Relaxed structures from a DFT study of cyclo[C(CC)CHCHCHCH] adsorbed on Mo(110)

They can include metastable forms and reference structures, such as a clean host or a free molecule. Learned potentials proposed many of the starting structures, and made any amorphous part.

A slab (C7H4Mo64), relaxed in rev-vdW-DF2 with the first 32 atoms held:
75
Lattice="10.9074 0 0 -3.6358 10.2836 0 0 0 22.5" pbc="T T F"
Mo 0 0 6
Mo 2.727 0 6
Mo 5.454 0 6
Mo 8.181 0 6
Mo -0.909 2.571 6
Mo 1.818 2.571 6
Mo 4.545 2.571 6
Mo 7.272 2.571 6
Mo -1.818 5.142 6
Mo 0.909 5.142 6
Mo 3.636 5.142 6
Mo 6.363 5.142 6
Mo -2.727 7.713 6
Mo 0 7.713 6
Mo 2.727 7.713 6
Mo 5.454 7.713 6
Mo 0.909 1.285 8.226
Mo 3.636 1.285 8.226
Mo 6.363 1.285 8.226
Mo 9.089 1.285 8.226
Mo 0 3.856 8.226
Mo 2.727 3.856 8.226
Mo 5.454 3.856 8.226
Mo 8.181 3.856 8.226
Mo -0.909 6.427 8.226
Mo 1.818 6.427 8.226
Mo 4.545 6.427 8.226
Mo 7.272 6.427 8.226
Mo -1.818 8.998 8.226
Mo 0.909 8.998 8.226
Mo 3.636 8.998 8.226
Mo 6.363 8.998 8.226
Mo 0.007 0.031 10.439
Mo -0.896 2.594 10.439
Mo 0.003 7.711 10.446
Mo 8.183 0.006 10.479
Mo 1.824 2.574 10.465
Mo 4.546 2.566 10.46
Mo 7.284 2.567 10.468
Mo 0.9 5.143 10.471
Mo 3.631 5.129 10.451
Mo 6.347 5.153 10.471
Mo 9.071 5.153 10.47
Mo -2.719 7.717 10.451
Mo 2.739 7.684 10.456
Mo 5.452 7.719 10.477
Mo -0.907 10.281 10.457
Mo 1.833 10.267 10.481
Mo 0.945 1.288 12.592
Mo 3.602 1.281 12.623
Mo -0.019 3.831 12.591
Mo 2.713 3.84 12.59
Mo 5.44 3.825 12.595
Mo 8.167 3.865 12.583
Mo -0.918 6.432 12.605
Mo 1.78 6.41 12.573
Mo -1.777 8.981 12.586
Mo 0.894 8.983 12.589
Mo 6.433 8.983 12.605
Mo 6.273 1.331 12.701
Mo 9.114 1.283 12.659
Mo 4.531 6.362 12.729
Mo 7.278 6.429 12.709
Mo 3.594 8.93 12.707
C 7.571 0.45 13.962
C 5.094 9.99 14.182
C 6.533 7.893 14.689
C 5.261 8.659 14.684
C 6.122 6.479 14.808
C 4.149 7.714 14.858
C 4.693 6.405 15.023
H 6.783 5.702 15.208
H 3.152 8.01 15.192
H 7.398 8.28 15.233
H 4.18 5.566 15.487

A slab (C7H4Mo64), relaxed in rev-vdW-DF2 with the first 32 atoms held:
75
Lattice="10.9074 0 0 -3.6358 10.2836 0 0 0 22.5" pbc="T T F"
Mo 0 0 6
Mo 2.727 0 6
Mo 5.454 0 6
Mo 8.181 0 6
Mo -0.909 2.571 6
Mo 1.818 2.571 6
Mo 4.545 2.571 6
Mo 7.272 2.571 6
Mo -1.818 5.142 6
Mo 0.909 5.142 6
Mo 3.636 5.142 6
Mo 6.363 5.142 6
Mo -2.727 7.713 6
Mo 0 7.713 6
Mo 2.727 7.713 6
Mo 5.454 7.713 6
Mo 0.909 1.285 8.226
Mo 3.636 1.285 8.226
Mo 6.363 1.285 8.226
Mo 9.089 1.285 8.226
Mo 0 3.856 8.226
Mo 2.727 3.856 8.226
Mo 5.454 3.856 8.226
Mo 8.181 3.856 8.226
Mo -0.909 6.427 8.226
Mo 1.818 6.427 8.226
Mo 4.545 6.427 8.226
Mo 7.272 6.427 8.226
Mo -1.818 8.998 8.226
Mo 0.909 8.998 8.226
Mo 3.636 8.998 8.226
Mo 6.363 8.998 8.226
Mo 2.741 0.031 10.432
Mo 7.255 2.542 10.431
Mo 6.365 5.12 10.448
Mo 0.009 7.746 10.432
Mo 5.461 0 10.465
Mo 1.792 2.588 10.483
Mo 4.535 2.574 10.463
Mo 9.982 2.563 10.451
Mo 0.908 5.145 10.46
Mo 3.634 5.141 10.457
Mo 9.083 5.126 10.485
Mo -2.724 7.71 10.485
Mo 2.733 7.705 10.461
Mo 5.471 7.698 10.488
Mo -3.622 10.281 10.472
Mo 4.553 10.272 10.469
Mo 0.9 1.304 12.6
Mo 3.626 1.267 12.587
Mo 6.372 1.292 12.581
Mo 9.104 1.263 12.605
Mo 2.744 3.864 12.609
Mo 5.439 3.854 12.582
Mo 8.199 3.861 12.624
Mo -0.826 6.436 12.573
Mo 1.85 6.407 12.608
Mo 4.546 6.412 12.6
Mo -1.785 9.022 12.645
Mo 0.957 9.024 12.583
Mo 3.617 8.995 12.619
Mo 7.226 6.322 12.739
Mo 6.301 9.013 12.717
Mo -0.003 3.807 12.81
C 7.618 8.124 13.971
C -2.1 7.436 14.16
C 8.324 4.994 14.676
C -1.666 6.179 14.704
C 9.229 3.817 14.766
C -0.301 5.725 14.825
C -0.297 4.271 14.963
H 8.893 2.894 15.245
H 0.513 6.359 15.187
H 7.42 5.006 15.298
H 0.398 3.747 15.621

A slab (C7H4Mo64), relaxed in rev-vdW-DF2 with the first 32 atoms held:
75
Lattice="10.9074 0 0 -3.6358 10.2836 0 0 0 22.5" pbc="T T F"
Mo 0 0 6
Mo 2.727 0 6
Mo 5.454 0 6
Mo 8.181 0 6
Mo -0.909 2.571 6
Mo 1.818 2.571 6
Mo 4.545 2.571 6
Mo 7.272 2.571 6
Mo -1.818 5.142 6
Mo 0.909 5.142 6
Mo 3.636 5.142 6
Mo 6.363 5.142 6
Mo -2.727 7.713 6
Mo 0 7.713 6
Mo 2.727 7.713 6
Mo 5.454 7.713 6
Mo 0.909 1.285 8.226
Mo 3.636 1.285 8.226
Mo 6.363 1.285 8.226
Mo 9.089 1.285 8.226
Mo 0 3.856 8.226
Mo 2.727 3.856 8.226
Mo 5.454 3.856 8.226
Mo 8.181 3.856 8.226
Mo -0.909 6.427 8.226
Mo 1.818 6.427 8.226
Mo 4.545 6.427 8.226
Mo 7.272 6.427 8.226
Mo -1.818 8.998 8.226
Mo 0.909 8.998 8.226
Mo 3.636 8.998 8.226
Mo 6.363 8.998 8.226
Mo -0.895 2.575 10.442
Mo 6.364 5.142 10.449
Mo 2.71 7.669 10.422
Mo 8.177 7.716 10.447
Mo 4.521 10.269 10.434
Mo 2.72 0.017 10.463
Mo 1.807 2.582 10.481
Mo 4.558 2.565 10.463
Mo 7.275 2.553 10.496
Mo -1.809 5.138 10.475
Mo 0.908 5.148 10.456
Mo 3.641 5.132 10.464
Mo -0.007 7.72 10.469
Mo 5.448 7.714 10.475
Mo -3.632 10.282 10.464
Mo 1.818 10.263 10.465
Mo 9.177 1.238 12.6
Mo 3.668 1.304 12.608
Mo 2.754 3.872 12.582
Mo 5.453 3.91 12.621
Mo 8.159 3.943 12.614
Mo 1.834 6.442 12.58
Mo 4.556 6.434 12.615
Mo -0.892 6.482 12.58
Mo 7.28 6.454 12.607
Mo 6.433 8.947 12.619
Mo -1.837 9.029 12.61
Mo 0.917 9.021 12.596
Mo 3.631 8.985 12.648
Mo 0.941 1.276 12.712
Mo 6.337 1.403 12.735
Mo -0.011 3.868 12.74
C 7.743 0.113 13.98
C 7.837 1.423 14.389
C 10.37 1.428 14.725
C 9.052 2.114 14.691
C 9.307 3.556 14.73
C 0.474 2.492 14.843
C -0.193 3.771 14.973
H 8.546 4.289 15.039
H 10.487 0.466 15.228
H 1.462 2.322 15.274
H 0.234 4.639 15.473

A slab (C7H4Mo64), relaxed in rev-vdW-DF2 with the first 32 atoms held:
75
Lattice="10.9074 0 0 -3.6358 10.2836 0 0 0 22.5" pbc="T T F"
Mo 0 0 6
Mo 2.727 0 6
Mo 5.454 0 6
Mo 8.181 0 6
Mo -0.909 2.571 6
Mo 1.818 2.571 6
Mo 4.545 2.571 6
Mo 7.272 2.571 6
Mo -1.818 5.142 6
Mo 0.909 5.142 6
Mo 3.636 5.142 6
Mo 6.363 5.142 6
Mo -2.727 7.713 6
Mo 0 7.713 6
Mo 2.727 7.713 6
Mo 5.454 7.713 6
Mo 0.909 1.285 8.226
Mo 3.636 1.285 8.226
Mo 6.363 1.285 8.226
Mo 9.089 1.285 8.226
Mo 0 3.856 8.226
Mo 2.727 3.856 8.226
Mo 5.454 3.856 8.226
Mo 8.181 3.856 8.226
Mo -0.909 6.427 8.226
Mo 1.818 6.427 8.226
Mo 4.545 6.427 8.226
Mo 7.272 6.427 8.226
Mo -1.818 8.998 8.226
Mo 0.909 8.998 8.226
Mo 3.636 8.998 8.226
Mo 6.363 8.998 8.226
Mo 0.032 0.013 10.424
Mo 1.847 2.622 10.41
Mo 3.624 5.128 10.435
Mo 5.435 7.671 10.42
Mo 2.735 0.029 10.457
Mo -0.895 2.569 10.477
Mo 4.57 2.569 10.473
Mo 7.294 2.557 10.467
Mo 6.358 5.122 10.455
Mo 0.897 5.16 10.46
Mo 9.076 5.157 10.468
Mo -0.027 7.734 10.479
Mo 2.72 7.711 10.472
Mo 8.164 7.738 10.499
Mo 1.827 10.275 10.464
Mo 4.562 10.263 10.487
Mo 3.651 1.278 12.601
Mo 6.428 1.257 12.61
Mo 1.004 1.398 12.611
Mo 5.465 3.827 12.602
Mo 8.202 3.826 12.603
Mo -0.014 3.89 12.607
Mo 2.719 3.856 12.56
Mo -0.905 6.423 12.62
Mo 1.783 6.437 12.598
Mo 4.515 6.372 12.606
Mo 6.231 8.897 12.599
Mo 0.882 8.998 12.613
Mo 9.144 1.261 12.664
Mo 7.278 6.338 12.716
Mo 3.586 9.027 12.675
Mo -1.869 8.989 12.756
C 0.057 0.066 13.827
C 7.581 9.094 14.375
C 6.607 8.108 14.725
C 5.133 8.314 14.69
C 4.534 6.978 14.84
C 5.595 6.009 14.89
C 6.881 6.677 14.895
H 4.676 9.194 15.162
H 5.449 4.989 15.253
H 3.564 6.809 15.307
H 7.753 6.304 15.436

A slab (C7H4Mo64), relaxed in rev-vdW-DF2 with the first 32 atoms held:
75
Lattice="10.9074 0 0 -3.6358 10.2836 0 0 0 22.5" pbc="T T F"
Mo 0 0 6
Mo 2.727 0 6
Mo 5.454 0 6
Mo 8.181 0 6
Mo -0.909 2.571 6
Mo 1.818 2.571 6
Mo 4.545 2.571 6
Mo 7.272 2.571 6
Mo -1.818 5.142 6
Mo 0.909 5.142 6
Mo 3.636 5.142 6
Mo 6.363 5.142 6
Mo -2.727 7.713 6
Mo 0 7.713 6
Mo 2.727 7.713 6
Mo 5.454 7.713 6
Mo 0.909 1.285 8.226
Mo 3.636 1.285 8.226
Mo 6.363 1.285 8.226
Mo 9.089 1.285 8.226
Mo 0 3.856 8.226
Mo 2.727 3.856 8.226
Mo 5.454 3.856 8.226
Mo 8.181 3.856 8.226
Mo -0.909 6.427 8.226
Mo 1.818 6.427 8.226
Mo 4.545 6.427 8.226
Mo 7.272 6.427 8.226
Mo -1.818 8.998 8.226
Mo 0.909 8.998 8.226
Mo 3.636 8.998 8.226
Mo 6.363 8.998 8.226
Mo 1.852 2.602 10.419
Mo 3.646 5.157 10.436
Mo 5.416 7.669 10.411
Mo 7.271 10.25 10.424
Mo 2.698 0.006 10.498
Mo 5.436 0.007 10.467
Mo -0.883 2.561 10.486
Mo 4.562 2.582 10.455
Mo 7.293 2.554 10.467
Mo -1.807 5.137 10.463
Mo 0.91 5.148 10.473
Mo 6.373 5.119 10.473
Mo -0.028 7.731 10.479
Mo 2.707 7.717 10.46
Mo 8.156 7.695 10.457
Mo 4.552 10.271 10.477
Mo 6.402 1.276 12.603
Mo 0.966 1.445 12.598
Mo 8.231 3.806 12.61
Mo 2.771 3.902 12.612
Mo 5.486 3.856 12.602
Mo 4.543 6.436 12.562
Mo 7.285 6.415 12.602
Mo -0.917 6.453 12.613
Mo 1.8 6.456 12.599
Mo 6.29 8.874 12.614
Mo 0.917 8.994 12.62
Mo 3.602 9.001 12.607
Mo 9.135 1.243 12.663
Mo 3.726 1.305 12.709
Mo -0.045 3.894 12.672
Mo -1.826 9.049 12.754
C 7.235 10.212 13.828
C 1.232 0.108 14.374
C 1.847 1.351 14.722
C 1.179 2.682 14.688
C 2.25 3.678 14.848
C 3.29 1.553 14.891
C 3.507 2.986 14.895
H 0.197 2.833 15.155
H 4.429 3.451 15.252
H 2.095 4.65 15.315
H 3.927 0.844 15.422
